Relaxed structures from a DFT study of 2,2,6,6-tetramethyl-3,5-heptanedione (enol) adsorbed on bare Co(0001)

They can include metastable forms and reference structures, such as a clean host or a free molecule. Learned potentials proposed many of the starting structures, and made any amorphous part.

A slab (C11Co112H20O2, net moment 199.7 μB), relaxed in r2SCAN+rVV10 with the first 56 atoms held:
145
Lattice="13.0347 0 0 -6.5174 11.2884 0 0 0 30" pbc="T T F"
Co 3.724 0.537 5
Co 10.242 0.537 5
Co -0.466 1.344 5
Co 6.052 1.344 5
Co 1.862 2.15 5
Co 8.38 2.15 5
Co 4.19 2.957 5
Co 10.707 2.957 5
Co 0 3.763 5
Co 6.517 3.763 5
Co 2.328 4.569 5
Co 8.845 4.569 5
Co -1.862 5.375 5
Co 4.655 5.375 5
Co 0.466 6.182 5
Co 6.983 6.182 5
Co -3.724 6.988 5
Co 2.793 6.988 5
Co -1.397 7.794 5
Co 5.121 7.794 5
Co 0.931 8.601 5
Co 7.448 8.601 5
Co -3.259 9.407 5
Co 3.259 9.407 5
Co -0.931 10.213 5
Co 5.586 10.213 5
Co -5.121 11.02 5
Co 1.397 11.02 5
Co 5.121 0.269 7.001
Co 11.638 0.269 7.001
Co 0.931 1.075 7.001
Co 7.448 1.075 7.001
Co 3.259 1.881 7.001
Co 9.776 1.881 7.001
Co -0.931 2.688 7.001
Co 5.586 2.688 7.001
Co 1.397 3.494 7.001
Co 7.914 3.494 7.001
Co 3.724 4.3 7.001
Co 10.242 4.3 7.001
Co -0.466 5.107 7.001
Co 6.052 5.107 7.001
Co 1.862 5.913 7.001
Co 8.38 5.913 7.001
Co -2.328 6.719 7.001
Co 4.19 6.719 7.001
Co 0 7.526 7.001
Co 6.517 7.526 7.001
Co -4.19 8.332 7.001
Co 2.328 8.332 7.001
Co -1.862 9.138 7.001
Co 4.655 9.138 7.001
Co 0.466 9.945 7.001
Co 6.983 9.945 7.001
Co -3.724 10.751 7.001
Co 2.793 10.751 7.001
Co 0.011 3.769 9.048
Co 0.476 6.193 9.045
Co -3.257 9.407 9.046
Co 3.735 0.544 9.057
Co 10.251 0.547 9.053
Co -0.454 1.351 9.055
Co 6.062 1.353 9.06
Co 1.874 2.154 9.058
Co 8.387 2.159 9.054
Co 4.198 2.96 9.057
Co 10.713 2.969 9.053
Co 6.523 3.774 9.057
Co 2.336 4.574 9.053
Co 8.849 4.593 9.094
Co -1.858 5.39 9.076
Co 4.667 5.386 9.065
Co 7.001 6.204 9.098
Co -3.717 6.982 9.099
Co 2.805 6.996 9.05
Co -1.399 7.796 9.071
Co 5.145 7.796 9.103
Co 0.935 8.612 9.051
Co 7.44 8.584 9.12
Co 3.272 9.415 9.05
Co -0.92 10.226 9.052
Co 5.6 10.221 9.066
Co -5.119 11.018 9.06
Co 1.406 11.03 9.057
Co 5.129 0.286 10.986
Co 11.643 0.291 10.974
Co 0.946 1.081 10.983
Co 7.45 1.079 10.986
Co 3.263 1.884 10.987
Co 9.781 1.873 10.973
Co -0.91 2.685 10.968
Co 5.587 2.69 10.981
Co 1.404 3.493 10.979
Co 7.911 3.474 10.98
Co 3.721 4.288 10.973
Co 10.262 4.274 10.992
Co -0.445 5.108 10.956
Co 6.037 5.098 10.99
Co 1.855 5.909 10.966
Co 4.156 6.713 10.993
Co 0.015 7.532 10.976
Co 2.321 8.347 10.955
Co -4.15 8.379 10.997
Co -1.819 9.183 10.962
Co 4.653 9.162 10.985
Co 0.481 9.953 10.985
Co 6.992 9.952 11.011
Co -3.711 10.766 10.967
Co 2.789 10.764 10.972
Co 8.361 5.871 11.126
Co -2.27 6.733 11.06
Co 6.465 7.537 11.2
O -3.643 7.177 12.607
C 7.132 6.498 12.991
H 3.703 7.065 12.958
H 10.384 3.942 13.099
C 8.563 6.199 13.075
H 4.23 9.479 13.119
C 6.543 7.81 13.249
H 6.504 5.671 13.316
H -4.735 8.645 13.327
H -1.844 5.484 13.534
O 7.387 8.868 13.578
H 7.911 3.587 13.691
C -2.56 4.731 13.868
H 4.597 5.834 13.898
C 4.236 6.864 13.907
C 4.692 9.297 14.104
C 9.116 5.33 14.203
C 5.313 7.903 14.178
H 5.425 10.083 14.28
C 8.152 4.201 14.567
H -2.142 4.235 14.748
H 3.461 6.934 14.675
H 3.888 9.387 14.838
H 7.219 4.571 14.996
H -2.987 7.042 15.181
H 8.621 3.551 15.307
C 9.303 6.277 15.408
C 5.814 7.679 15.622
H 8.369 6.771 15.676
H 6.177 6.658 15.755
H 6.611 8.378 15.872
H 9.647 5.704 16.271
H 4.988 7.832 16.319

A slab (C11Co112H20O2, net moment 199.8 μB), relaxed in r2SCAN+rVV10 with the first 56 atoms held:
145
Lattice="13.0347 0 0 -6.5174 11.2884 0 0 0 30" pbc="T T F"
Co 3.724 0.537 5
Co 10.242 0.537 5
Co -0.466 1.344 5
Co 6.052 1.344 5
Co 1.862 2.15 5
Co 8.38 2.15 5
Co 4.19 2.957 5
Co 10.707 2.957 5
Co 0 3.763 5
Co 6.517 3.763 5
Co 2.328 4.569 5
Co 8.845 4.569 5
Co -1.862 5.375 5
Co 4.655 5.375 5
Co 0.466 6.182 5
Co 6.983 6.182 5
Co -3.724 6.988 5
Co 2.793 6.988 5
Co -1.397 7.794 5
Co 5.121 7.794 5
Co 0.931 8.601 5
Co 7.448 8.601 5
Co -3.259 9.407 5
Co 3.259 9.407 5
Co -0.931 10.213 5
Co 5.586 10.213 5
Co -5.121 11.02 5
Co 1.397 11.02 5
Co 5.121 0.269 7.001
Co 11.638 0.269 7.001
Co 0.931 1.075 7.001
Co 7.448 1.075 7.001
Co 3.259 1.881 7.001
Co 9.776 1.881 7.001
Co -0.931 2.688 7.001
Co 5.586 2.688 7.001
Co 1.397 3.494 7.001
Co 7.914 3.494 7.001
Co 3.724 4.3 7.001
Co 10.242 4.3 7.001
Co -0.466 5.107 7.001
Co 6.052 5.107 7.001
Co 1.862 5.913 7.001
Co 8.38 5.913 7.001
Co -2.328 6.719 7.001
Co 4.19 6.719 7.001
Co 0 7.526 7.001
Co 6.517 7.526 7.001
Co -4.19 8.332 7.001
Co 2.328 8.332 7.001
Co -1.862 9.138 7.001
Co 4.655 9.138 7.001
Co 0.466 9.945 7.001
Co 6.983 9.945 7.001
Co -3.724 10.751 7.001
Co 2.793 10.751 7.001
Co 0.003 3.77 9.045
Co 2.334 4.58 9.049
Co 5.602 10.218 9.046
Co 3.718 0.532 9.094
Co 10.242 0.544 9.052
Co -0.449 1.344 9.07
Co 6.058 1.349 9.054
Co 1.864 2.15 9.077
Co 8.384 2.156 9.057
Co 4.193 2.959 9.053
Co 10.714 2.957 9.051
Co 6.523 3.769 9.052
Co 8.849 4.579 9.05
Co -1.857 5.383 9.051
Co 4.66 5.385 9.055
Co 0.475 6.189 9.053
Co 6.985 6.193 9.066
Co -3.722 7.01 9.102
Co 2.802 7 9.059
Co -1.395 7.801 9.065
Co 5.139 7.8 9.061
Co 0.941 8.609 9.057
Co 7.483 8.605 9.121
Co -3.27 9.415 9.096
Co 3.264 9.416 9.057
Co -0.926 10.216 9.056
Co -5.101 11.032 9.099
Co 1.401 11.027 9.06
Co 5.151 0.279 10.981
Co 11.589 0.285 10.961
Co 7.456 1.076 10.985
Co 3.283 1.913 10.993
Co 9.772 1.891 10.986
Co -0.932 2.699 10.976
Co 5.601 2.698 10.972
Co 1.397 3.513 10.958
Co 7.916 3.485 10.971
Co 3.727 4.321 10.969
Co 10.243 4.288 10.956
Co -0.447 5.103 10.966
Co 6.04 5.1 10.971
Co 1.871 5.922 10.98
Co 8.371 5.898 10.983
Co -2.296 6.694 10.993
Co 4.188 6.731 10.983
Co 0.023 7.529 10.972
Co 6.518 7.531 11.013
Co 2.334 8.336 10.988
Co -1.836 9.132 10.989
Co 4.646 9.144 10.967
Co 0.474 9.946 10.98
Co 6.933 9.957 10.995
Co 2.785 10.75 10.987
Co 0.904 1.12 11.059
Co -3.666 10.756 11.126
Co -4.161 8.281 11.196
O -5.326 10.996 12.607
H -2.37 6.133 12.961
C -3.603 9.382 12.984
H 3.505 2.181 13.099
H 8.312 5.373 13.116
C -4.064 10.769 13.074
C -4.443 8.212 13.238
H -2.574 9.252 13.314
H 6.986 9.312 13.314
H 1.764 2.115 13.527
O 7.25 8.409 13.56
H 5.04 0.213 13.699
C 2.772 1.869 13.866
C -2.467 6.696 13.909
H -1.759 7.526 13.902
C 8.234 5.867 14.1
C 2.927 0.392 14.203
C -3.909 7.105 14.174
H 7.186 6.105 14.273
C 4.384 0.119 14.573
H 2.991 2.481 14.745
H -2.142 5.992 14.68
H 8.56 5.128 14.836
H -1.992 10.415 15.006
H 0.974 0.352 15.172
H 4.713 0.851 15.313
C 2.006 0.086 15.405
C -3.974 7.655 15.615
H -3.275 8.483 15.75
H -4.476 10.321 15.677
H 8.054 7.994 15.858
H 2.329 0.673 16.267
H -3.696 6.866 16.316

A slab (C11Co112H20O2, net moment 199.9 μB), relaxed in r2SCAN+rVV10 with the first 56 atoms held:
145
Lattice="13.0347 0 0 -6.5174 11.2884 0 0 0 30" pbc="T T F"
Co 3.724 0.537 5
Co 10.242 0.537 5
Co -0.466 1.344 5
Co 6.052 1.344 5
Co 1.862 2.15 5
Co 8.38 2.15 5
Co 4.19 2.957 5
Co 10.707 2.957 5
Co 0 3.763 5
Co 6.517 3.763 5
Co 2.328 4.569 5
Co 8.845 4.569 5
Co -1.862 5.375 5
Co 4.655 5.375 5
Co 0.466 6.182 5
Co 6.983 6.182 5
Co -3.724 6.988 5
Co 2.793 6.988 5
Co -1.397 7.794 5
Co 5.121 7.794 5
Co 0.931 8.601 5
Co 7.448 8.601 5
Co -3.259 9.407 5
Co 3.259 9.407 5
Co -0.931 10.213 5
Co 5.586 10.213 5
Co -5.121 11.02 5
Co 1.397 11.02 5
Co 5.121 0.269 7.001
Co 11.638 0.269 7.001
Co 0.931 1.075 7.001
Co 7.448 1.075 7.001
Co 3.259 1.881 7.001
Co 9.776 1.881 7.001
Co -0.931 2.688 7.001
Co 5.586 2.688 7.001
Co 1.397 3.494 7.001
Co 7.914 3.494 7.001
Co 3.724 4.3 7.001
Co 10.242 4.3 7.001
Co -0.466 5.107 7.001
Co 6.052 5.107 7.001
Co 1.862 5.913 7.001
Co 8.38 5.913 7.001
Co -2.328 6.719 7.001
Co 4.19 6.719 7.001
Co 0 7.526 7.001
Co 6.517 7.526 7.001
Co -4.19 8.332 7.001
Co 2.328 8.332 7.001
Co -1.862 9.138 7.001
Co 4.655 9.138 7.001
Co 0.466 9.945 7.001
Co 6.983 9.945 7.001
Co -3.724 10.751 7.001
Co 2.793 10.751 7.001
Co 3.732 0.548 9.057
Co 10.25 0.543 9.06
Co -0.459 1.349 9.063
Co 6.06 1.352 9.059
Co 1.868 2.157 9.06
Co 8.387 2.155 9.058
Co 4.196 2.965 9.062
Co 10.716 2.966 9.056
Co 0.006 3.77 9.057
Co 6.522 3.771 9.058
Co 2.336 4.575 9.063
Co 8.852 4.573 9.055
Co -1.862 5.4 9.101
Co 4.66 5.384 9.063
Co 0.476 6.185 9.053
Co 6.989 6.192 9.052
Co -3.699 6.993 9.091
Co 2.802 6.996 9.063
Co -1.405 7.793 9.102
Co 5.127 7.802 9.066
Co 0.94 8.609 9.051
Co 7.456 8.606 9.055
Co -3.25 9.417 9.062
Co 3.267 9.414 9.063
Co -0.925 10.217 9.061
Co 5.593 10.219 9.064
Co -5.118 11.027 9.058
Co 1.406 11.027 9.062
Co 5.127 0.29 10.976
Co 11.643 0.271 10.991
Co 0.932 1.08 10.988
Co 7.454 1.08 10.986
Co 3.261 1.89 10.983
Co 9.78 1.872 10.978
Co -0.925 2.686 10.982
Co 5.589 2.698 10.985
Co 1.406 3.493 10.988
Co 7.908 3.492 10.972
Co 3.729 4.304 10.992
Co 10.238 4.283 10.983
Co -0.441 5.099 10.978
Co 6.048 5.112 10.982
Co 1.876 5.914 10.986
Co 8.365 5.915 10.964
Co 4.195 6.724 10.993
Co 0.033 7.529 10.96
Co 6.52 7.531 10.986
Co -4.2 8.344 10.977
Co 2.34 8.337 10.986
Co 4.66 9.142 10.992
Co -1.853 9.167 11.002
Co 0.479 9.951 10.977
Co 6.982 9.951 10.986
Co -3.732 10.765 10.97
Co 2.801 10.754 10.99
Co -2.318 6.714 11.155
H 9.658 4.191 13.169
O -2.179 6.631 13.34
H 4.46 0.388 13.431
H -1.566 8.098 13.37
H 7.572 5.581 13.546
O -1.606 9.066 13.66
H -4.519 11.027 13.665
C 9.913 4.258 14.237
C -3.07 6.761 14.239
H -2.035 4.224 14.324
C -2.662 9.158 14.448
C 4.578 0.267 14.514
C 7.806 5.561 14.616
H 9.486 3.374 14.714
C -3.418 8.042 14.733
C -4.358 10.949 14.745
H -0.901 11.286 14.71
C 9.324 5.522 14.85
H 4.371 1.235 14.974
H 7.351 4.661 15.039
H 7.338 6.432 15.078
H -5.094 10.248 15.144
C -2.917 10.516 15.059
H 1.973 0.643 15.184
H -4.231 8.137 15.437
C 9.614 5.525 16.363
H -2.346 5.529 16.555
C -2.733 10.398 16.583
H 9.19 4.622 16.808
H -1.724 10.064 16.831
H 9.173 6.389 16.861
H 3.625 0.089 17.038
H -3.446 9.698 17.022

A slab (C11Co112H20O2, net moment 185.3 μB), relaxed in rev-vdW-DF2 with the first 56 atoms held:
145
Lattice="13.0856 0 0 -6.5428 11.3324 0 0 0 30.117" pbc="T T F"
Co 3.738 0.539 5.019
Co 10.282 0.539 5.019
Co -0.468 1.349 5.019
Co 6.076 1.349 5.019
Co 1.869 2.158 5.019
Co 8.413 2.158 5.019
Co 4.206 2.969 5.019
Co 10.749 2.969 5.019
Co 0 3.778 5.019
Co 6.542 3.778 5.019
Co 2.337 4.587 5.019
Co 8.879 4.587 5.019
Co -1.869 5.396 5.019
Co 4.673 5.396 5.019
Co 0.468 6.206 5.019
Co 7.01 6.206 5.019
Co -3.739 7.015 5.019
Co 2.804 7.015 5.019
Co -1.402 7.824 5.019
Co 5.141 7.824 5.019
Co 0.935 8.634 5.019
Co 7.477 8.634 5.019
Co -3.272 9.444 5.019
Co 3.272 9.444 5.019
Co -0.935 10.253 5.019
Co 5.608 10.253 5.019
Co -5.141 11.063 5.019
Co 1.402 11.063 5.019
Co 5.141 0.27 7.028
Co 11.683 0.27 7.028
Co 0.935 1.079 7.028
Co 7.477 1.079 7.028
Co 3.272 1.888 7.028
Co 9.814 1.888 7.028
Co -0.935 2.698 7.028
Co 5.608 2.698 7.028
Co 1.402 3.508 7.028
Co 7.945 3.508 7.028
Co 3.738 4.317 7.028
Co 10.282 4.317 7.028
Co -0.468 5.127 7.028
Co 6.076 5.127 7.028
Co 1.869 5.936 7.028
Co 8.413 5.936 7.028
Co -2.337 6.745 7.028
Co 4.206 6.745 7.028
Co 0 7.555 7.028
Co 6.542 7.555 7.028
Co -4.206 8.364 7.028
Co 2.337 8.364 7.028
Co -1.869 9.174 7.028
Co 4.673 9.174 7.028
Co 0.468 9.984 7.028
Co 7.01 9.984 7.028
Co -3.739 10.793 7.028
Co 2.804 10.793 7.028
Co 5.615 10.253 9.048
Co 3.735 0.534 9.09
Co 10.278 0.543 9.063
Co -0.447 1.344 9.085
Co 6.079 1.353 9.068
Co 1.869 2.149 9.085
Co 8.412 2.162 9.07
Co 4.208 2.966 9.067
Co 10.754 2.963 9.065
Co 0.002 3.776 9.064
Co 6.545 3.784 9.066
Co 2.343 4.587 9.063
Co 8.882 4.592 9.062
Co -1.865 5.397 9.062
Co 4.677 5.4 9.072
Co 0.476 6.205 9.066
Co 7.013 6.223 9.091
Co -3.738 7.031 9.101
Co 2.813 7.019 9.071
Co -1.395 7.821 9.064
Co 5.163 7.823 9.088
Co 0.941 8.635 9.071
Co 7.503 8.632 9.12
Co -3.28 9.442 9.064
Co 3.272 9.445 9.066
Co -0.93 10.255 9.066
Co -5.11 11.068 9.104
Co 1.402 11.065 9.071
Co 5.173 0.276 11.009
Co 11.618 0.289 10.984
Co 7.481 1.083 11.018
Co 3.293 1.898 11.011
Co 9.802 1.9 11.017
Co -0.939 2.704 11.008
Co 5.619 2.708 11.006
Co 1.398 3.507 10.991
Co 7.942 3.502 11.002
Co 3.739 4.331 11.003
Co 10.289 4.303 10.991
Co -0.449 5.117 11.002
Co 6.066 5.129 11.006
Co 1.876 5.935 11.014
Co 8.416 5.918 11.004
Co -2.301 6.725 11.008
Co 4.203 6.751 11.02
Co 0.024 7.552 11.003
Co 2.337 8.363 11.02
Co -1.832 9.167 10.983
Co 4.64 9.185 10.988
Co 0.476 9.981 11.014
Co 6.957 10.029 10.983
Co 2.786 10.795 11.017
Co 0.907 1.077 11.103
Co 6.543 7.587 11.101
Co -3.654 10.78 11.129
Co -4.156 8.327 11.162
O -5.669 11.023 12.71
C -3.82 9.475 12.96
C -4.341 10.851 13.035
H 3.336 2.22 13.089
H 8.405 5.368 13.073
H -2.361 6.314 13.055
C -4.58 8.23 13.127
H 6.829 9.271 13.227
O 7.089 8.316 13.279
H -2.802 9.388 13.351
H 1.571 2.186 13.484
H 4.819 0.2 13.695
C 2.575 1.917 13.847
C 8.226 5.881 14.046
C -2.572 6.863 14.001
H -1.917 7.744 14.044
H 7.146 6.045 14.148
C -4.059 7.184 14.148
C 2.694 0.431 14.185
C 4.15 0.143 14.573
H 2.79 2.531 14.737
H 8.556 5.173 14.821
H -2.262 6.178 14.807
H -2.267 10.49 15.045
H 0.73 0.457 15.154
H 4.492 0.899 15.297
C 1.761 0.159 15.39
C -4.278 7.765 15.565
H 7.762 8.069 15.711
H -3.623 8.629 15.743
H -4.783 10.431 15.671
H 2.103 0.742 16.258
H -4.035 7 16.317

A slab (C11Co112H20O2, net moment 188.3 μB), relaxed in vdW-DF2 with the first 56 atoms held:
145
Lattice="13.4975 0 0 -6.7487 11.6892 0 0 0 31.065" pbc="T T F"
Co 3.856 0.556 5.177
Co 10.606 0.556 5.177
Co -0.483 1.392 5.177
Co 6.267 1.392 5.177
Co 1.928 2.226 5.177
Co 8.678 2.226 5.177
Co 4.339 3.062 5.177
Co 11.087 3.062 5.177
Co 0 3.897 5.177
Co 6.748 3.897 5.177
Co 2.411 4.731 5.177
Co 9.159 4.731 5.177
Co -1.928 5.566 5.177
Co 4.82 5.566 5.177
Co 0.482 6.402 5.177
Co 7.231 6.402 5.177
Co -3.856 7.236 5.177
Co 2.892 7.236 5.177
Co -1.447 8.071 5.177
Co 5.303 8.071 5.177
Co 0.964 8.906 5.177
Co 7.712 8.906 5.177
Co -3.375 9.741 5.177
Co 3.375 9.741 5.177
Co -0.964 10.576 5.177
Co 5.784 10.576 5.177
Co -5.303 11.411 5.177
Co 1.447 11.411 5.177
Co 5.303 0.279 7.249
Co 12.051 0.279 7.249
Co 0.964 1.113 7.249
Co 7.712 1.113 7.249
Co 3.375 1.948 7.249
Co 10.123 1.948 7.249
Co -0.964 2.783 7.249
Co 5.784 2.783 7.249
Co 1.447 3.618 7.249
Co 8.195 3.618 7.249
Co 3.856 4.453 7.249
Co 10.606 4.453 7.249
Co -0.483 5.288 7.249
Co 6.267 5.288 7.249
Co 1.928 6.123 7.249
Co 8.677 6.123 7.249
Co -2.411 6.957 7.249
Co 4.339 6.957 7.249
Co 0 7.793 7.249
Co 6.748 7.793 7.249
Co -4.339 8.628 7.249
Co 2.411 8.628 7.249
Co -1.928 9.462 7.249
Co 4.82 9.462 7.249
Co 0.483 10.298 7.249
Co 7.231 10.298 7.249
Co -3.856 11.133 7.249
Co 2.892 11.133 7.249
Co 4.35 3.063 9.346
Co 7.241 6.403 9.35
Co 3.847 0.536 9.395
Co 10.612 0.557 9.357
Co -0.467 1.39 9.369
Co 6.275 1.393 9.354
Co 1.932 2.221 9.367
Co 8.684 2.226 9.362
Co 11.097 3.059 9.359
Co 0.006 3.899 9.355
Co 6.76 3.897 9.356
Co 2.42 4.736 9.353
Co 9.171 4.731 9.352
Co -1.919 5.565 9.357
Co 4.83 5.569 9.358
Co 0.491 6.403 9.361
Co -3.848 7.25 9.364
Co 2.901 7.24 9.362
Co -1.437 8.071 9.353
Co 5.311 8.074 9.354
Co 0.975 8.906 9.362
Co 7.733 8.916 9.389
Co 3.383 9.745 9.36
Co -3.382 9.762 9.42
Co -0.951 10.578 9.353
Co 5.805 10.576 9.366
Co -5.287 11.411 9.408
Co 1.456 11.414 9.362
Co 5.33 0.274 11.347
Co 12.017 0.29 11.348
Co 3.408 1.986 11.335
Co 5.807 2.788 11.347
Co 1.449 3.641 11.339
Co 3.866 4.473 11.348
Co 6.27 5.284 11.349
Co 8.68 6.104 11.335
Co -2.379 6.942 11.346
Co 6.739 7.779 11.337
Co -1.883 9.459 11.338
Co 7.724 1.116 11.362
Co 0.952 1.167 11.391
Co 10.125 1.957 11.363
Co -0.963 2.792 11.357
Co 8.204 3.614 11.355
Co 10.612 4.451 11.355
Co -0.47 5.287 11.361
Co 1.938 6.129 11.362
Co 4.342 6.965 11.361
Co 0.017 7.789 11.362
Co -4.303 8.575 11.425
Co 2.417 8.63 11.366
Co 4.819 9.463 11.353
Co 0.501 10.298 11.358
Co 7.203 10.27 11.4
Co 2.894 11.131 11.364
Co -3.79 11.132 11.573
O -5.346 11.234 13.12
H 3.568 1.948 13.547
C -4.167 10.873 13.701
H 7.952 5.921 13.875
C -3.984 9.431 14.018
H 5.262 0.067 14.12
H -3.023 6.596 14.111
H 7.085 9.814 14.108
H 1.915 1.892 14.208
H -2.962 9.111 14.154
C 2.96 1.658 14.415
C -4.957 8.621 14.558
O 7.221 8.979 14.603
C 3.165 0.172 14.773
C 7.795 6.215 14.916
H 6.761 6.544 15.022
C -2.076 11.602 15.029
H 3.295 2.286 15.245
C -3.254 6.8 15.16
C 8.798 7.324 15.339
H -1.885 10.59 15.391
H 7.947 5.329 15.539
H -2.511 7.501 15.547
H -3.142 5.863 15.71
H 5.037 0.611 15.788
H 1.298 0.061 15.947
C -4.378 11.603 16.099
H -4.215 10.593 16.476
H 2.706 0.619 16.862
C 8.566 7.647 16.852
H 7.557 8.022 17.024
H -4.215 8.392 17.209
H 8.703 6.736 17.439

The free adsorbate (C11H20O2), relaxed in rev-vdW-DF2:
33
C11H20O2
C 2.36 -1.537 1.254
C 2.549 -0.289 0.371
C 3.828 -0.435 -0.458
C 2.651 0.966 1.259
C 1.336 -0.145 -0.557
O 1.506 -0.161 -1.807
C 0.024 0.003 0.004
C -1.074 0.13 -0.824
O -0.926 0.117 -2.139
C -2.51 0.286 -0.362
C -3.061 1.605 -0.94
C -2.629 0.309 1.165
C -3.322 -0.9 -0.922
H 1.47 -1.459 1.894
H 3.238 -1.663 1.907
H 2.26 -2.443 0.638
H 3.988 0.439 -1.103
H 3.783 -1.32 -1.107
H 4.693 -0.538 0.214
H 1.766 1.091 1.899
H 2.762 1.874 0.647
H 3.533 0.885 1.913
H -0.108 0.015 1.081
H 0.103 0.001 -2.283
H -2.998 1.611 -2.035
H -4.115 1.725 -0.647
H -2.497 2.468 -0.555
H -3.686 0.425 1.446
H -2.264 -0.625 1.616
H -2.072 1.15 1.603
H -4.378 -0.796 -0.63
H -2.948 -1.855 -0.524
H -3.263 -0.934 -2.017

The free adsorbate (C11H20O2), relaxed in vdW-DF2:
33
C11H20O2
C 2.373 -1.551 1.264
C 2.569 -0.29 0.375
C 3.883 -0.428 -0.427
C 2.646 0.978 1.273
C 1.366 -0.159 -0.595
O 1.56 -0.188 -1.839
C 0.032 -0.005 -0.046
C -1.079 0.116 -0.849
O -0.974 0.094 -2.192
C -2.52 0.285 -0.365
C -3.074 1.626 -0.932
C -2.622 0.305 1.178
C -3.367 -0.901 -0.917
H 1.477 -1.48 1.883
H 3.233 -1.67 1.928
H 2.291 -2.451 0.65
H 4.05 0.441 -1.065
H 3.863 -1.309 -1.07
H 4.725 -0.52 0.263
H 1.757 1.094 1.896
H 2.756 1.88 0.666
H 3.513 0.907 1.935
H -0.093 0.016 1.024
H 0.006 -0.018 -2.396
H -3.039 1.635 -2.021
H -4.112 1.756 -0.615
H -2.494 2.474 -0.561
H -3.668 0.428 1.467
H -2.261 -0.626 1.619
H -2.058 1.135 1.609
H -4.406 -0.787 -0.6
H -2.995 -1.855 -0.535
H -3.337 -0.931 -2.006
